Relaxed crystal structures

Na2MgTl (F-43m), relaxed in r2SCAN:
{"group": "F-43m", "cell": {"a": 7.413}, "sites": [["Na", "4a", 0, 0, 0], ["Na", "4c", 0.25, 0.25, 0.25], ["Mg", "4b", 0.5, 0.5, 0.5], ["Tl", "4d", 0.75, 0.75, 0.75]]}

Mg3Au2In (P-3m1), relaxed in r2SCAN:
{"group": "P-3m1", "cell": {"a": 4.732, "c": 5.849}, "sites": [["Au", "2d", "1/3", "2/3", 0.2404], ["Mg", "1a", 0, 0, 0], ["Mg", "2d", "1/3", "2/3", 0.7486], ["In", "1b", 0, 0, 0.5]]}

Mg3Au2Ga (P-3m1), relaxed in r2SCAN:
{"group": "P-3m1", "cell": {"a": 4.65, "c": 5.688}, "sites": [["Au", "2d", "1/3", "2/3", 0.187], ["Mg", "1a", 0, 0, 0], ["Mg", "2d", "1/3", "2/3", 0.6842], ["Ga", "1b", 0, 0, 0.5]]}

Sc11Mg9Rh4 (Cmmm), relaxed in r2SCAN:
{"group": "Cmmm", "cell": {"a": 13.957, "b": 21.03, "c": 3.457}, "sites": [["Sc", "2a", 0, 0, 0], ["Sc", "4g", 0.3069, 0, 0], ["Sc", "4i", 0, 0.1549, 0], ["Sc", "4i", 0, 0.3672, 0], ["Sc", "8p", 0.2459, 0.3348, 0], ["Mg", "2c", 0.5, 0, 0.5], ["Mg", "8q", 0.11, 0.2554, 0.5], ["Mg", "8q", 0.1448, 0.0731, 0.5], ["Rh", "8q", 0.1434, 0.4019, 0.5]]}

Na2MgTl (P63/mmc), relaxed in r2SCAN:
{"group": "P6_3/mmc", "cell": {"a": 5.079, "c": 10.223}, "sites": [["Mg", "2b", 0, 0, 0.25], ["Tl", "2c", "1/3", "2/3", 0.25], ["Na", "4f", "1/3", "2/3", 0.5791]]}
